Relaxed surfaces of SrYTe2 (R-3m)

Miller indices refer to the conventional cell with roughly a = 4.5 Å, c = 22.4 Å. A slab's termination, or an adsorbate's site, needn't be the most stable one. Unless it was free, the lattice is the bulk crystal's, which may come from another functional.

A (10-14) slab (4 Sr, 8 Te and 4 Y atoms), relaxed in r2SCAN:
16
Lattice="4.4884 0 0 0 9.1306 0 0 0 25.1568" pbc="T T F"
Te 0 4.973 7.545
Te 0 0.088 7.711
Sr 2.244 2.5 7.862
Y 2.244 7.114 8.109
Y 0 0.145 10.925
Sr 0 4.715 10.884
Te 2.244 2.319 11.075
Te 2.244 7.109 11.054
Te 0 0.192 14.082
Te 0 4.533 14.103
Y 2.244 2.367 14.232
Sr 2.244 6.927 14.273
Y 0 4.528 17.048
Sr 0 0.012 17.295
Te 2.244 2.423 17.446
Te 2.244 6.669 17.611

A (10-14) slab with Te4Y2 beyond the crystal's formula (6 Sr, 16 Te and 8 Y atoms), relaxed in r2SCAN:
30
Lattice="8.9768 0 0 0 9.1306 0 0 0 25.1568" pbc="T T F"
Te 0.032 5.099 7.567
Te 4.465 5.101 7.57
Sr 2.249 2.59 7.728
Te 0.006 0.143 7.853
Te 4.49 0.142 7.864
Y 6.739 7.161 8.049
Y 2.247 7.164 8.072
Sr 4.524 4.686 10.834
Sr 8.942 4.689 10.817
Y 4.504 0.207 10.995
Y 8.968 0.196 10.986
Te 2.243 2.342 11.016
Te 6.738 2.31 11.024
Te 6.734 7.126 11.038
Te 2.246 7.12 11.063
Te 0.001 0.17 14.141
Te 4.483 0.202 14.132
Te 4.487 4.516 14.119
Te 8.975 4.522 14.094
Y 2.253 2.315 14.171
Y 6.717 2.305 14.162
Sr 2.279 6.953 14.34
Sr 6.697 6.956 14.323
Y 4.482 4.481 17.107
Y 8.974 4.478 17.084
Te 2.239 2.369 17.304
Te 6.731 2.369 17.293
Sr 8.972 9.052 17.428
Te 2.212 6.543 17.59
Te 6.756 6.541 17.586

A (10-14) slab with Te2 beyond the crystal's formula (6 Sr, 14 Te and 6 Y atoms), relaxed in r2SCAN:
26
Lattice="4.4884 0 0 0 18.2612 0 0 0 25.1568" pbc="T T F"
Te 0 14.158 7.712
Te 0 9.395 7.805
Sr 2.244 11.634 7.77
Te 0 0.058 7.956
Y 2.244 16.321 8.166
Sr 0 4.688 10.744
Y 0 9.223 10.701
Te 2.244 7.062 10.816
Y 0 0.212 11.012
Te 2.244 2.339 10.988
Sr 0 13.811 11.04
Te 2.244 11.411 11.15
Te 2.244 16.246 11.159
Te 0 4.527 13.997
Te 0 9.361 14.007
Y 2.244 2.299 14.145
Sr 2.244 6.961 14.117
Te 0 0.173 14.169
Te 0 13.711 14.341
Sr 2.244 16.085 14.413
Y 2.244 11.55 14.456
Y 0 4.451 16.991
Te 2.244 2.454 17.201
Te 2.244 6.615 17.445
Sr 0 9.138 17.387
Te 2.244 11.378 17.352

A (10-14) slab with Sr2Te4 beyond the crystal's formula (8 Sr, 16 Te and 6 Y atoms), relaxed in r2SCAN:
30
Lattice="8.9768 0 0 0 9.1306 0 0 0 25.1568" pbc="T T F"
Te 0.076 4.827 7.584
Te 4.421 4.826 7.599
Sr 2.248 2.427 7.739
Sr 6.734 2.451 7.694
Te 0.052 0.013 7.838
Te 4.444 0.018 7.85
Y 2.254 6.944 7.976
Sr 8.937 4.73 10.817
Y 4.521 0.116 10.886
Y 8.941 0.111 10.871
Sr 4.528 4.717 10.851
Te 6.74 2.288 11.037
Te 2.243 7.101 11.005
Te 6.732 7.13 11.02
Te 2.236 2.284 11.104
Te 0.009 0.228 14.053
Te 4.481 0.223 14.12
Te 4.489 4.512 14.136
Te 0.001 4.542 14.152
Y 2.28 2.401 14.286
Y 6.7 2.396 14.271
Sr 2.284 6.912 14.34
Sr 6.693 6.925 14.305
Y 8.967 4.698 17.181
Te 2.192 2.499 17.319
Te 6.777 2.493 17.307
Sr 8.973 0.085 17.418
Sr 4.487 0.061 17.463
Te 2.169 6.815 17.573
Te 6.8 6.816 17.558

A (10-14) slab with Te8Y4 beyond the crystal's formula (4 Sr, 16 Te and 8 Y atoms), relaxed in r2SCAN:
28
Lattice="8.9768 0 0 0 9.1306 0 0 0 25.1568" pbc="T T F"
Te 4.519 5.241 7.259
Te 8.936 5.118 7.621
Te 8.93 0.169 7.823
Sr 6.605 2.736 7.787
Te 4.48 0.204 7.891
Y 2.282 7.138 7.975
Y 6.688 7.165 8.007
Y 0.051 0.208 10.917
Sr 0.119 4.749 10.885
Te 2.291 7.191 10.949
Y 4.466 0.236 10.983
Te 6.741 7.166 10.999
Te 2.261 2.321 11.095
Te 6.762 2.362 11.069
Te 8.948 0.15 14.088
Te 4.471 0.19 14.062
Y 2.266 2.275 14.173
Y 6.682 2.304 14.239
Te 4.442 4.451 14.208
Te 8.968 4.476 14.158
Sr 6.613 6.893 14.272
Y 0.044 4.477 17.15
Y 4.451 4.504 17.182
Te 2.253 2.308 17.266
Te 6.779 2.343 17.334
Sr 0.128 8.906 17.37
Te 6.773 6.524 17.536
Te 2.213 6.401 17.898
